Relaxed point defects in ZnMg3InGa7Te16 (P-4)

Each is one defect in a periodic cell, named by the atoms that it adds and removes. Nearby atoms may have rearranged, and its site needn't be the most stable one. Unless it was free, the lattice is the bulk crystal's, which may come from another functional.

One Te vacancy (Ga14In2Mg6Te31Zn2, charge +2), relaxed in r2SCAN:
55
Lattice="-8.7553 -8.7553 0 8.7553 -8.7553 0 0 -8.7553 11.9466" pbc="T T T"
Ga 0.007 -13.176 0.022
Ga -0.062 -4.396 0.013
Mg -4.376 -4.476 0.072
Te 2.119 -4.264 1.524
Te -2.074 -13.237 1.621
Te 2.091 -13.033 1.607
Te -6.543 -8.831 1.584
Te -2.308 -8.699 1.551
Te 6.629 -8.706 1.588
Te -2.091 -4.486 1.647
Ga 2.142 -15.302 2.943
Ga -2.171 -10.97 2.95
Ga 6.61 -10.991 2.998
Ga 2.135 -5.976 3.427
Te -0.147 -15.337 4.245
Te 0.165 -10.882 4.171
Te 0.147 -19.691 4.276
Te 4.398 -15.226 4.343
Te -4.434 -11.036 4.338
Te 4.314 -11.014 4.321
Te -0.191 -6.557 4.276
Te -4.297 -15.19 4.42
Mg 0.034 -13.099 5.897
Ga 4.356 -13.129 5.95
Mg -0.036 -21.84 6.025
In 0.006 -17.497 5.992
Mg 4.371 -17.504 5.97
Ga -4.317 -13.045 6.045
In 0.038 -8.793 6.003
Mg 4.355 -8.787 6.02
Te -6.452 -13.163 7.605
Te 2.283 -13.188 7.591
Te 6.428 -13.054 7.604
Te -2.209 -13.034 7.61
Te -2.189 -17.607 7.704
Te 2.196 -17.361 7.705
Te -2.181 -8.86 7.678
Te 2.189 -8.66 7.745
Ga 6.602 -15.318 8.941
Ga 2.185 -19.641 8.951
Ga -2.226 -15.309 8.968
Ga 2.204 -10.961 9.02
Te -0.087 -19.836 10.317
Te 4.458 -19.768 10.324
Te 4.306 -15.483 10.321
Te -4.492 -15.419 10.327
Te 0.071 -24.065 10.39
Te -4.291 -19.643 10.368
Te 0.041 -15.32 10.39
Te -0.075 -11.002 10.395
Zn -0.637 -17.598 11.531
Ga 5.017 -17.628 11.558
Mg -4.298 -21.944 11.939
Zn -8.666 -17.533 11.925
Ga -4.457 -17.522 11.921

One Te vacancy (Ga14In2Mg6Te31Zn2, charge -2), relaxed in r2SCAN:
55
Lattice="-8.7553 -8.7553 0 8.7553 -8.7553 0 0 -8.7553 11.9466" pbc="T T T"
Ga -0.004 -13.094 0.027
Zn -8.719 -8.765 0.031
Ga -4.413 -8.678 0.016
Te 6.543 -8.746 1.53
Te -2.111 -4.478 1.51
Te -2.117 -13.2 1.601
Te 2.109 -13.009 1.605
Te -6.532 -8.8 1.615
Te 2.259 -8.795 1.562
Te -2.217 -8.693 1.551
Te 2.151 -4.315 1.581
Ga 6.631 -11.039 2.937
Ga 2.148 -15.273 2.996
Ga -2.2 -10.924 2.965
Ga 2.284 -6.556 2.995
Te 0.15 -19.697 4.19
Te -0.051 -6.574 4.227
Te -0.076 -15.361 4.32
Te 0.094 -10.957 4.271
Te 4.441 -15.206 4.381
Te -4.443 -10.999 4.379
Te 4.425 -10.933 4.446
Te -4.246 -15.227 4.452
Mg -8.705 -13.103 5.902
In -0.838 -17.654 6.029
Mg -0.064 -13.165 5.989
Ga -4.292 -13.079 6.031
Ga 4.391 -13.091 5.975
In 0.096 -8.747 5.976
Mg 4.194 -17.467 6.054
Mg -3.787 -17.468 6.225
Te 1.796 -17.485 7.509
Te -6.461 -13.165 7.593
Te 2.295 -13.139 7.591
Te 6.521 -13.071 7.571
Te -2.175 -8.814 7.644
Te 2.385 -8.67 7.611
Te -2.271 -13.18 7.67
Ga -2.377 -15.892 8.703
Ga 2.121 -19.624 8.944
Ga 6.561 -15.317 9.014
Ga 2.271 -10.892 9.006
Te 4.413 -19.567 10.281
Te -4.209 -19.538 10.334
Te 4.252 -15.408 10.291
Te -0.052 -15.318 10.342
Te 0.054 -24.035 10.424
Te -0.089 -19.685 10.42
Te -4.588 -15.392 10.409
Te 0.007 -10.967 10.394
Mg 4.349 -21.866 11.882
Ga 4.385 -17.5 11.914
Zn 0.03 -17.422 11.945
Ga 0.044 -13.209 11.902
Mg 4.4 -13.107 11.88

One Mg vacancy (Ga14In2Mg5Te32Zn2, charge -2), relaxed in r2SCAN:
55
Lattice="-8.7553 -8.7553 0 8.7553 -8.7553 0 0 -8.7553 11.9466" pbc="T T T"
Ga -0.083 -4.403 0.043
Zn -0.002 -0.006 0
Ga 0.093 -13.112 0.062
Te 2.291 -13.126 1.4
Te -2.278 -4.392 1.392
Te -6.527 -8.818 1.536
Te 2.23 -8.794 1.541
Te -2.227 -8.722 1.534
Te 6.534 -8.692 1.539
Te -2.077 -13.217 1.586
Te 2.085 -4.303 1.573
Ga 6.601 -11.026 2.847
Ga 2.151 -15.241 2.856
Ga -2.151 -10.959 2.931
Ga 2.139 -6.551 2.933
Te 0.102 -19.699 4.236
Te -0.112 -15.32 4.234
Te 0.145 -10.943 4.238
Te -0.163 -6.549 4.227
Te 4.389 -15.235 4.343
Te 4.349 -11.04 4.32
Te -4.369 -15.231 4.361
Te -4.403 -11.046 4.353
Ga 4.384 -13.127 5.943
In 0.006 -17.51 5.964
Mg 4.372 -17.506 5.98
Mg -8.73 -13.122 5.955
Ga -4.375 -13.139 6.002
Mg -0.007 -13.141 5.95
Mg 4.388 -8.778 5.976
In 0.007 -8.741 5.972
Te -6.468 -13.142 7.615
Te -2.27 -13.135 7.605
Te 2.287 -13.143 7.578
Te 6.485 -13.123 7.577
Te -2.182 -17.62 7.689
Te 2.193 -17.415 7.693
Te -2.192 -8.886 7.704
Te 2.207 -8.618 7.704
Ga 6.557 -15.355 9.028
Ga 2.199 -10.907 9.021
Ga 2.273 -19.656 9.1
Ga -2.264 -15.373 9.092
Te 4.278 -15.414 10.344
Te 0.051 -24.039 10.41
Te -0.071 -19.742 10.392
Te -4.288 -19.606 10.355
Te 0.074 -15.302 10.396
Te -0.059 -10.987 10.39
Te 4.401 -19.763 10.542
Te -4.396 -15.25 10.531
Ga 4.393 -17.57 11.886
Zn 0 -17.523 11.941
Ga -4.39 -17.441 11.881
Mg 4.384 -13.138 11.945

One Mg vacancy (Ga14In2Mg5Te32Zn2, charge -1, atomic moments summing to 0.6 μB), relaxed in r2SCAN:
55
Lattice="-8.7553 -8.7553 0 8.7553 -8.7553 0 0 -8.7553 11.9466" pbc="T T T"
Ga 0.043 -13.118 0.013
Ga -0.056 -4.395 0.045
Zn 0.002 -0.009 -0.001
Te 2.251 -13.076 1.394
Te -2.297 -4.358 1.354
Te -6.521 -8.823 1.534
Te 2.229 -8.795 1.548
Te -2.221 -8.725 1.539
Te 6.545 -8.67 1.545
Te -2.08 -13.234 1.584
Te 2.084 -4.295 1.597
Ga 2.196 -15.261 2.84
Ga -2.157 -10.97 2.928
Ga 6.585 -10.998 2.853
Ga 2.147 -6.549 2.95
Te 0.087 -19.703 4.243
Te -0.08 -15.31 4.214
Te 0.142 -10.968 4.232
Te -0.161 -6.562 4.236
Te 4.419 -15.225 4.33
Te -4.41 -11.05 4.344
Te 4.336 -11.038 4.318
Te -4.354 -15.229 4.359
Ga 4.383 -13.125 5.944
In 0.014 -17.501 5.966
Mg -0.003 -13.151 5.966
Mg -8.731 -13.13 5.965
Ga -4.371 -13.136 5.998
Mg -4.381 -8.754 5.964
In 0.009 -8.765 5.971
Mg 4.391 -8.772 5.97
Te -6.46 -13.162 7.619
Te 2.293 -13.155 7.584
Te -2.276 -13.102 7.617
Te 6.479 -13.125 7.58
Te -2.186 -17.569 7.697
Te 2.207 -17.436 7.705
Te -2.2 -8.905 7.708
Te 2.205 -8.631 7.702
Ga 6.55 -15.362 9.016
Ga 2.204 -10.917 9.019
Ga 2.241 -19.687 9.098
Ga -2.246 -15.328 9.108
Te -4.277 -19.609 10.346
Te 4.271 -15.43 10.338
Te 0.056 -24.053 10.391
Te -0.093 -19.729 10.382
Te 0.083 -15.293 10.407
Te -0.057 -10.985 10.392
Te -4.419 -15.261 10.536
Te 4.397 -19.784 10.575
Ga -4.378 -17.465 11.888
Zn 0 -17.515 11.945
Ga 4.399 -17.545 11.915
Mg 4.372 -13.141 11.941

One Ga vacancy (Ga13In2Mg6Te32Zn2, charge -3), relaxed in r2SCAN:
55
Lattice="-8.7553 -8.7553 0 8.7553 -8.7553 0 0 -8.7553 11.9466" pbc="T T T"
Ga 0.054 -13.164 0.016
Ga -0.031 -4.356 0.005
Mg 4.385 -13.13 0.077
Te -6.555 -8.849 1.521
Te 2.229 -8.809 1.538
Te -2.227 -8.699 1.539
Te 6.553 -8.638 1.518
Te -2.1 -13.191 1.564
Te -2.082 -4.384 1.639
Te 2.117 -4.326 1.556
Te 2.106 -13.124 1.65
Ga -2.161 -10.947 2.953
Ga 6.528 -10.839 3.027
Ga 2.146 -6.56 2.963
Ga 2.247 -15.418 3.053
Te 0.156 -19.672 4.248
Te -0.154 -15.329 4.248
Te -0.138 -6.544 4.246
Te -4.422 -11.049 4.345
Te 0.111 -10.948 4.259
Te -4.357 -15.245 4.371
Te 4.304 -15.161 4.502
Te 4.468 -11.134 4.47
Mg 4.342 -8.859 5.917
Mg -4.346 -8.698 5.918
In 0.002 -17.501 5.98
Mg 0.114 -13.165 6.024
Ga -4.379 -13.139 5.977
Mg 8.649 -13.089 6.016
In 0 -8.741 5.976
Te 6.363 -13.208 7.444
Te 2.384 -13.046 7.48
Te -6.488 -13.159 7.574
Te -2.264 -13.111 7.572
Te -2.206 -17.607 7.696
Te 2.21 -17.414 7.693
Te -2.175 -8.89 7.701
Te 2.181 -8.612 7.696
Ga 6.631 -15.255 8.912
Ga 2.096 -10.988 8.922
Ga 2.187 -19.678 9.003
Ga -2.194 -15.341 9.011
Te -4.359 -19.6 10.31
Te 4.324 -15.408 10.297
Te 0.092 -24.067 10.411
Te -0.073 -19.755 10.397
Te 4.437 -19.623 10.388
Te -4.454 -15.386 10.381
Te 0.069 -15.291 10.402
Te -0.12 -10.958 10.413
Ga -4.401 -17.541 11.931
Zn -0.002 -17.521 11.944
Ga 4.396 -17.463 11.927
Mg 4.387 -13.132 11.874
Zn -0.004 -8.755 11.942

One Ga vacancy (Ga13In2Mg6Te32Zn2, charge -2, atomic moments summing to 0.6 μB), relaxed in r2SCAN:
55
Lattice="-8.7553 -8.7553 0 8.7553 -8.7553 0 0 -8.7553 11.9466" pbc="T T T"
Ga 0.05 -13.147 0.022
Zn 0.013 -8.738 0.003
Ga 4.415 -8.725 0.006
Mg 4.393 -13.136 0.067
Te -6.528 -8.812 1.54
Te 2.23 -8.803 1.545
Te -2.233 -8.675 1.544
Te 6.583 -8.662 1.521
Te -2.093 -13.18 1.579
Te -2.069 -4.396 1.628
Te 2.113 -4.307 1.566
Te 2.116 -13.083 1.652
Ga -2.16 -10.93 2.957
Ga 6.536 -10.866 3.02
Ga 2.145 -6.549 2.955
Ga 2.219 -15.357 3.056
Te 0.125 -10.931 4.248
Te 0.15 -19.678 4.258
Te -0.152 -15.326 4.252
Te -4.435 -11.017 4.336
Te -0.13 -6.539 4.267
Te -4.356 -15.22 4.356
Te 4.442 -11.12 4.429
Te 4.375 -15.166 4.481
Mg 4.378 -8.84 5.881
In 0.007 -17.504 5.985
Mg 4.407 -17.475 5.976
Ga -4.404 -13.117 5.964
Mg 0.04 -13.133 5.994
Mg 8.636 -13.078 6.037
In 0.01 -8.742 5.979
Te 6.221 -13.346 7.314
Te -6.503 -13.154 7.583
Te 2.254 -13.214 7.584
Te -2.3 -13.078 7.571
Te -2.205 -17.603 7.687
Te 2.202 -17.408 7.718
Te -2.154 -8.918 7.72
Te 2.217 -8.681 7.671
Ga 6.611 -15.294 8.936
Ga 2.154 -11.022 8.915
Ga 2.193 -19.681 9.025
Ga -2.202 -15.322 8.989
Te -4.323 -19.619 10.313
Te 4.327 -15.422 10.328
Te 0.096 -24.037 10.391
Te -0.079 -19.739 10.403
Te 4.452 -19.622 10.392
Te -4.46 -15.386 10.358
Te 0.061 -15.279 10.391
Te -0.069 -10.945 10.404
Zn -8.726 -17.483 11.931
Ga -4.391 -17.524 11.917
Ga -0.013 -13.103 11.941
Mg 4.389 -13.141 11.902

One In vacancy (Ga14InMg6Te32Zn2, charge -3), relaxed in r2SCAN:
55
Lattice="-8.7553 -8.7553 0 8.7553 -8.7553 0 0 -8.7553 11.9466" pbc="T T T"
Ga 4.424 -8.772 0.013
Zn 0.003 -17.515 0.066
Te 2.222 -8.762 1.538
Te -2.21 -8.748 1.525
Te -2.081 -13.253 1.605
Te 2.1 -13.025 1.566
Te -6.523 -8.758 1.582
Te 6.549 -8.752 1.6
Te -2.1 -4.471 1.568
Te 2.087 -4.252 1.602
Ga -2.194 -10.986 2.964
Ga 2.187 -6.512 2.961
Ga 2.108 -15.231 3.052
Ga 6.668 -11.033 3.074
Te -0.11 -6.563 4.249
Te 4.491 -15.207 4.333
Te -4.442 -11.019 4.348
Te 0.089 -10.97 4.279
Te 4.268 -11.044 4.333
Te -4.329 -15.235 4.358
Te 0.076 -15.56 4.514
Te -0.065 -19.489 4.552
Mg -0.041 -13.257 5.907
Mg -8.717 -13.053 5.91
Mg -4.241 -17.551 6.034
Mg 4.252 -17.463 6.029
Ga -4.379 -13.128 5.983
Ga 4.379 -13.126 5.959
In 0.008 -8.755 5.978
Te 1.936 -17.569 7.398
Te -1.939 -17.437 7.429
Te -6.455 -13.231 7.611
Te 2.271 -13.175 7.586
Te 6.489 -13.097 7.59
Te -2.292 -13.035 7.606
Te -2.214 -8.842 7.666
Te 2.226 -8.674 7.668
Ga 2.244 -19.592 8.881
Ga -2.266 -15.41 8.895
Ga 6.51 -15.327 8.998
Ga 2.233 -10.947 8.999
Te -0.046 -19.72 10.345
Te -4.25 -19.611 10.34
Te 4.235 -15.441 10.341
Te 0.008 -24.056 10.416
Te 4.466 -19.61 10.362
Te -4.488 -15.41 10.364
Te 0.021 -15.292 10.357
Te -0.03 -10.96 10.404
Ga 0.004 -21.847 11.93
Ga -4.403 -17.507 11.943
Zn 0.007 -17.511 11.891
Ga -0.006 -13.162 11.933
Mg -4.38 -13.131 11.936
Mg 4.378 -13.146 11.945

One In vacancy (Ga14InMg6Te32Zn2, charge -2, atomic moments summing to 0.6 μB), loosely relaxed in r2SCAN:
55
Lattice="-8.7553 -8.7553 0 8.7553 -8.7553 0 0 -8.7553 11.9466" pbc="T T T"
Ga 0.012 -13.107 0.008
Ga 4.415 -8.749 0.018
Zn 0.02 -17.509 0.053
Te -2.212 -8.73 1.535
Te -2.087 -13.243 1.609
Te 2.122 -13.044 1.574
Te -6.503 -8.762 1.564
Te 2.225 -8.761 1.554
Te 6.561 -8.69 1.592
Te -2.076 -4.401 1.603
Te 2.082 -4.238 1.611
Ga 2.127 -15.254 3.037
Ga -2.193 -10.975 2.959
Ga 2.182 -6.508 2.968
Ga 6.655 -10.931 3.09
Te -0.124 -6.534 4.248
Te 4.489 -15.21 4.346
Te 0.095 -10.952 4.262
Te 4.283 -11.03 4.339
Te -4.321 -15.226 4.351
Te -4.431 -11.016 4.371
Te 0.076 -19.501 4.516
Te 0.059 -15.569 4.465
Mg -0.013 -13.257 5.862
Mg 0.036 -21.831 5.974
Mg -4.309 -17.518 6.021
Mg 4.23 -17.45 6.05
Ga -4.368 -13.133 5.986
Ga 4.383 -13.124 5.965
In -0.024 -8.742 5.967
Te 1.78 -17.724 7.254
Te -2.053 -17.607 7.514
Te -6.437 -13.247 7.632
Te 2.268 -13.162 7.573
Te -2.255 -13.105 7.58
Te 6.479 -13.088 7.612
Te -2.236 -8.842 7.677
Te 2.183 -8.642 7.674
Ga 2.22 -19.627 8.92
Ga -2.195 -15.453 8.875
Ga 6.521 -15.33 9.011
Ga 2.211 -10.925 8.989
Te -4.269 -19.607 10.332
Te -4.425 -15.401 10.344
Te 4.229 -15.429 10.328
Te 0.023 -24.05 10.417
Te -0.053 -19.735 10.377
Te 4.464 -19.585 10.352
Te 0.05 -15.313 10.372
Te -0.051 -10.952 10.391
Ga -4.38 -17.5 11.925
Zn 0.007 -17.528 11.922
Mg -4.354 -13.118 11.932
Ga 0 -13.138 11.926
Mg 4.377 -13.132 11.942

One interstitial Te atom (Ga14In2Mg6Te33Zn2, charge -2), relaxed in r2SCAN:
57
Lattice="-8.7553 -8.7553 0 8.7553 -8.7553 0 0 -8.7553 11.9466" pbc="T T T"
Zn 0.106 -8.748 0.01
Mg -4.284 -13.139 0.07
Ga -4.385 -8.941 0.052
Ga 4.423 -8.837 0.112
Ga 0.051 -4.385 0.083
Mg 4.322 -13.122 0.159
Ga 0.327 -12.841 0.207
Zn -8.533 -9.181 0.304
Te -2.152 -8.705 1.51
Te -1.945 -13.129 1.584
Te 6.636 -8.809 1.612
Te 2.242 -8.817 1.654
Te -2.057 -4.479 1.669
Te 2.16 -4.269 1.673
Te -6.315 -9.384 1.771
Te 2.279 -12.489 1.907
Ga 1.882 -15.214 2.498
Ga -2.105 -10.908 2.947
Ga 2.193 -6.537 3.011
Ga 6.618 -11.001 3.083
Te 4.109 -15.188 4.061
Te -0.245 -15.348 4.223
Te -4.366 -11.092 4.304
Te -4.284 -15.229 4.427
Te 0.078 -10.893 4.404
Te 4.325 -10.845 4.393
Te -0.097 -6.547 4.362
Te 0.069 -19.823 4.513
Mg 4.25 -17.431 5.714
Ga 4.042 -13.139 5.672
Mg -0.106 -13.195 5.943
In 0.004 -17.459 5.992
Ga -4.216 -13.089 5.998
Mg -4.363 -17.436 6.148
In -0.057 -8.697 6.126
Mg -0.075 -22.075 6.338
Te 6.056 -13.214 7.278
Te 2.159 -13.252 7.54
Te -2.436 -8.967 7.541
Te -6.301 -13.045 7.571
Te 2.248 -17.325 7.658
Te -2.223 -13.095 7.731
Te -2.132 -17.597 7.797
Te 2.165 -8.709 7.834
Ga 6.172 -15.404 8.738
Ga 2.304 -19.587 9.008
Ga 2.237 -11.05 9.01
Te -0.207 -23.414 9.162
Ga -2.151 -15.346 9.164
Te -4.201 -19.72 10.282
Te 0.024 -19.64 10.37
Te 4.533 -19.631 10.417
Te -0.041 -11.04 10.4
Te 4.225 -15.466 10.509
Te -4.414 -15.447 10.498
Te 0.159 -15.276 10.471
Te 0.989 -24.156 11.862

One interstitial Te atom (Ga14In2Mg6Te33Zn2, charge -1, atomic moments summing to 0.6 μB), relaxed in r2SCAN:
57
Lattice="-8.7553 -8.7553 0 8.7553 -8.7553 0 0 -8.7553 11.9466" pbc="T T T"
Ga -4.35 -8.888 0.045
Zn 0.101 -8.717 0.039
Mg -4.3 -13.144 0.057
Mg 4.369 -13.137 0.091
Ga 4.405 -8.834 0.091
Ga 0.04 -4.41 0.072
Ga 0.255 -12.914 0.156
Zn 0.144 -0.493 0.316
Te -2.153 -8.697 1.541
Te -1.969 -13.158 1.586
Te 6.591 -8.814 1.619
Te 2.247 -8.805 1.656
Te -2.065 -4.498 1.657
Te 2.147 -4.289 1.657
Te 2.276 -12.633 1.829
Te -6.326 -9.216 1.787
Ga 1.985 -15.243 2.604
Ga -2.113 -10.923 2.949
Ga 2.199 -6.536 3.037
Ga 6.574 -11.018 3.059
Te -0.203 -15.339 4.196
Te 4.212 -15.184 4.165
Te -4.376 -11.079 4.313
Te -0.107 -6.552 4.338
Te 0.08 -19.765 4.404
Te -4.285 -15.231 4.423
Te 0.103 -10.909 4.361
Te 4.3 -10.89 4.403
Mg 4.291 -17.455 5.785
Ga 4.121 -13.131 5.76
Mg -0.054 -13.19 5.938
In 0.005 -17.457 5.973
Ga -4.253 -13.094 5.998
Mg -4.384 -17.448 6.137
In -0.038 -8.722 6.085
Mg -0.046 -21.961 6.167
Te 6.167 -13.165 7.367
Te 2.201 -13.214 7.579
Te -6.354 -13.067 7.577
Te -2.369 -8.957 7.595
Te 2.23 -17.344 7.656
Te -2.221 -13.111 7.684
Te -2.135 -17.614 7.766
Te 2.142 -8.667 7.835
Ga 6.155 -15.408 8.783
Ga 2.274 -19.594 9.023
Ga 2.23 -11 9.043
Ga -2.138 -15.357 9.121
Te -0.289 -23.282 9.404
Te -4.211 -19.689 10.315
Te 0.014 -19.599 10.412
Te 4.526 -19.628 10.394
Te -4.405 -15.453 10.446
Te -0.066 -11.065 10.402
Te 4.178 -15.464 10.486
Te 0.15 -15.289 10.46
Te 0.951 -24.308 11.734

One interstitial Mg atom (Ga14In2Mg7Te32Zn2, charge +2), loosely relaxed in r2SCAN:
57
Lattice="-8.7553 -8.7553 0 8.7553 -8.7553 0 0 -8.7553 11.9466" pbc="T T T"
Ga 0.035 -13.089 0.006
Mg 4.388 -13.107 0.013
Zn 0.035 -8.717 0
Te -6.546 -8.601 1.422
Te 2.145 -4.429 1.444
Te -2.056 -13.19 1.616
Te 2.118 -12.987 1.609
Te 2.238 -8.801 1.563
Te -2.18 -8.648 1.559
Te 6.53 -8.647 1.552
Te -2.077 -4.44 1.618
Ga -2.042 -10.912 2.891
Ga 6.485 -10.912 2.883
Ga 2.186 -15.176 3.041
Mg -6.525 -10.892 2.975
Ga 2.187 -6.605 3.028
Te -0.139 -15.285 4.237
Te -0.123 -6.543 4.248
Te -4.288 -15.182 4.347
Te 4.287 -10.985 4.344
Te 0.181 -10.902 4.268
Te 4.463 -15.162 4.366
Te -0.087 -19.679 4.452
Te -4.222 -10.962 4.512
Mg -4.349 -17.473 5.996
Mg 0.012 -13.092 5.976
Ga 4.384 -13.063 5.995
In 0.031 -8.722 5.998
In 0.037 -17.354 6.075
Mg 4.419 -17.353 6.089
Ga -4.367 -13.183 6.061
Mg 0.011 -4.469 6.078
Te -2.258 -13.052 7.627
Te 2.294 -13.14 7.613
Te 6.47 -13.045 7.635
Te -2.168 -17.58 7.729
Te -6.447 -13.154 7.653
Te -2.138 -8.826 7.737
Te 2.22 -8.59 7.71
Te 2.222 -17.372 7.759
Ga -2.195 -15.302 9.024
Ga 6.56 -15.297 9.021
Ga 2.222 -10.88 8.993
Ga 2.228 -19.657 9.065
Te -4.26 -19.576 10.336
Te 4.284 -15.394 10.335
Te 0.072 -23.996 10.393
Te -0.059 -19.69 10.401
Te 4.508 -19.582 10.371
Te -4.465 -15.374 10.354
Te 0.07 -15.253 10.395
Te -0.068 -10.923 10.357
Mg -4.243 -21.868 11.87
Ga -4.268 -17.482 11.893
Ga 4.375 -17.476 11.935
Zn 8.642 -17.465 11.869
Ga -0.08 -13.073 11.879

One interstitial Zn atom (Ga14In2Mg6Te32Zn3, charge +2), relaxed in r2SCAN:
57
Lattice="-8.7553 -8.7553 0 8.7553 -8.7553 0 0 -8.7553 11.9466" pbc="T T T"
Zn -0.01 -17.494 0.012
Mg -4.37 -13.09 0.032
Ga -0.012 -13.083 0.03
Ga 4.39 -8.718 0.001
Te -2.205 -8.742 1.468
Te -2.137 -4.341 1.482
Te -2.097 -13.152 1.635
Te 2.092 -12.998 1.622
Te -6.537 -8.798 1.564
Te 2.234 -8.8 1.571
Te 6.541 -8.691 1.56
Te 2.087 -4.252 1.625
Ga 2.111 -15.282 2.886
Ga 2.24 -6.529 2.895
Ga 6.573 -10.883 3.034
Zn -2.204 -6.545 2.961
Ga -2.185 -10.955 3.059
Te -0.125 -15.289 4.247
Te 0.127 -19.663 4.254
Te 0.133 -10.889 4.266
Te -4.328 -15.211 4.371
Te -4.471 -11.017 4.364
Te 4.294 -11.028 4.351
Te 0.008 -6.516 4.411
Te 4.344 -15.238 4.459
Mg -4.388 -17.493 6.002
In 0.001 -17.466 5.983
Ga -4.377 -13.117 5.998
Mg 0.017 -13.109 5.972
Mg 0.002 -21.745 6.07
Mg 4.383 -17.584 6.085
Ga 4.419 -13.033 6.054
In -0.023 -8.816 6.088
Te -6.455 -13.14 7.638
Te -2.269 -13.054 7.599
Te 2.302 -13.148 7.618
Te -2.182 -17.598 7.701
Te 2.17 -17.362 7.725
Te 6.485 -13.036 7.672
Te 2.191 -8.627 7.737
Te -2.192 -8.824 7.786
Ga 2.2 -19.64 9.033
Ga -2.203 -15.308 8.985
Ga 2.225 -10.906 9.045
Ga 6.55 -15.288 9.083
Te -4.492 -15.371 10.307
Te 0.062 -24.01 10.446
Te -0.077 -19.696 10.402
Te -4.258 -19.571 10.38
Te 4.474 -19.564 10.355
Te 4.262 -15.365 10.38
Te 0.076 -15.277 10.366
Te -0.063 -10.958 10.398
Mg 4.264 -21.857 11.872
Zn 0.112 -17.471 11.893
Ga -4.464 -17.442 11.893
Ga 0.085 -13.137 11.895

One interstitial Ga atom (Ga15In2Mg6Te32Zn2, charge +3), loosely relaxed in r2SCAN:
57
Lattice="-8.7553 -8.7553 0 8.7553 -8.7553 0 0 -8.7553 11.9466" pbc="T T T"
Ga -4.418 -8.794 0.007
Mg 4.357 -4.451 0.01
Ga 0.005 -4.429 0.015
Te 2.17 -8.788 1.448
Te 2.112 -13.166 1.471
Te -2.1 -13.289 1.617
Te -6.562 -8.816 1.572
Te -2.256 -8.717 1.566
Te 6.535 -8.715 1.555
Te -2.091 -4.534 1.621
Te 2.095 -4.376 1.613
Ga -2.284 -11 2.844
Ga 6.657 -10.991 2.841
Ga 2.186 -10.977 2.958
Ga 2.151 -15.401 3.07
Ga 2.151 -6.535 3.08
Te -0.171 -15.359 4.244
Te -0.179 -6.63 4.242
Te 0.088 -19.737 4.264
Te -4.314 -15.256 4.358
Te 4.435 -15.251 4.359
Te -4.441 -11.073 4.353
Te -0.022 -11 4.404
Te 4.393 -11.048 4.453
In -0.006 -17.549 5.989
Ga -4.383 -13.159 5.997
Mg -4.37 -8.801 6.001
Mg -0.032 -4.422 5.972
Mg -4.397 -17.427 6.084
Mg 0.001 -13.319 6.096
Ga 4.316 -13.284 6.089
In 0.044 -8.662 6.1
Te -6.489 -13.236 7.589
Te -2.303 -13.126 7.638
Te 6.446 -13.123 7.622
Te -2.185 -17.668 7.715
Te 2.182 -17.43 7.694
Te 2.264 -13.248 7.699
Te -2.181 -8.91 7.727
Te 2.202 -8.689 7.795
Ga 2.184 -19.727 8.958
Ga -2.233 -15.389 9.028
Ga 6.515 -15.381 9.031
Ga 2.194 -10.982 9.092
Te -0.116 -19.757 10.317
Te 4.466 -19.674 10.292
Te 0.047 -24.067 10.392
Te -4.286 -19.659 10.401
Te -4.512 -15.469 10.352
Te 4.234 -15.485 10.363
Te 0.043 -15.345 10.407
Te -0.088 -11.018 10.43
Ga -0.142 -21.876 11.855
Zn -0.186 -17.583 11.856
Ga 4.483 -17.612 11.87
Mg -4.247 -13.174 11.858
Zn 0.002 -8.78 11.941

One interstitial Ga atom (Ga15In2Mg6Te32Zn2, charge +1), relaxed in r2SCAN:
57
Lattice="-8.7553 -8.7553 0 8.7553 -8.7553 0 0 -8.7553 11.9466" pbc="T T T"
Ga -0.009 -13.156 0.022
Zn -0.012 -0.013 0.002
Te -2.196 -8.922 1.43
Te 6.528 -8.649 1.536
Te -2.075 -4.256 1.487
Te -2.107 -13.297 1.604
Te 2.082 -13.069 1.628
Te -6.538 -8.839 1.561
Te 2.248 -8.835 1.563
Te 2.126 -4.311 1.62
Ga -3.785 -6.568 1.851
Ga 2.01 -15.334 2.982
Ga -2.182 -11.089 3.017
Ga 6.599 -10.841 3.011
Ga 2.16 -6.579 2.957
Te -0.171 -6.584 4.189
Te 0.138 -19.682 4.262
Te -0.26 -15.352 4.279
Te 0.119 -10.962 4.253
Te 4.314 -11.047 4.341
Te -4.35 -15.26 4.367
Te -4.455 -11.092 4.361
Te 4.204 -15.29 4.59
Mg 0.013 -4.409 5.926
Mg -4.376 -17.531 6.008
In -0.004 -17.521 6.014
Ga -4.389 -13.183 6.003
Mg -0.019 -13.147 5.969
In -0.005 -8.746 5.951
Ga 4.404 -13.054 6.055
Mg -4.362 -8.915 6.1
Te -6.487 -13.205 7.606
Te 2.27 -13.167 7.596
Te -2.287 -13.11 7.617
Te 6.521 -13.109 7.61
Te -2.185 -17.665 7.729
Te 2.173 -17.433 7.735
Te -2.135 -8.888 7.737
Te 2.174 -8.645 7.683
Ga 2.167 -19.716 9.02
Ga -2.196 -15.368 8.996
Ga 6.56 -15.352 9.031
Ga 2.149 -10.927 8.981
Te -4.326 -19.688 10.295
Te 4.451 -19.612 10.333
Te -4.477 -15.45 10.305
Te 4.268 -15.419 10.323
Te 0.074 -24.061 10.41
Te -0.086 -19.762 10.41
Te 0.064 -15.314 10.403
Te -0.081 -10.989 10.402
Ga -4.434 -17.601 11.847
Mg 4.312 -21.887 11.879
Zn 0.107 -17.541 11.906
Ga 4.377 -17.508 11.921
Mg 4.379 -13.171 11.943
Ga 0.104 -13.144 11.915
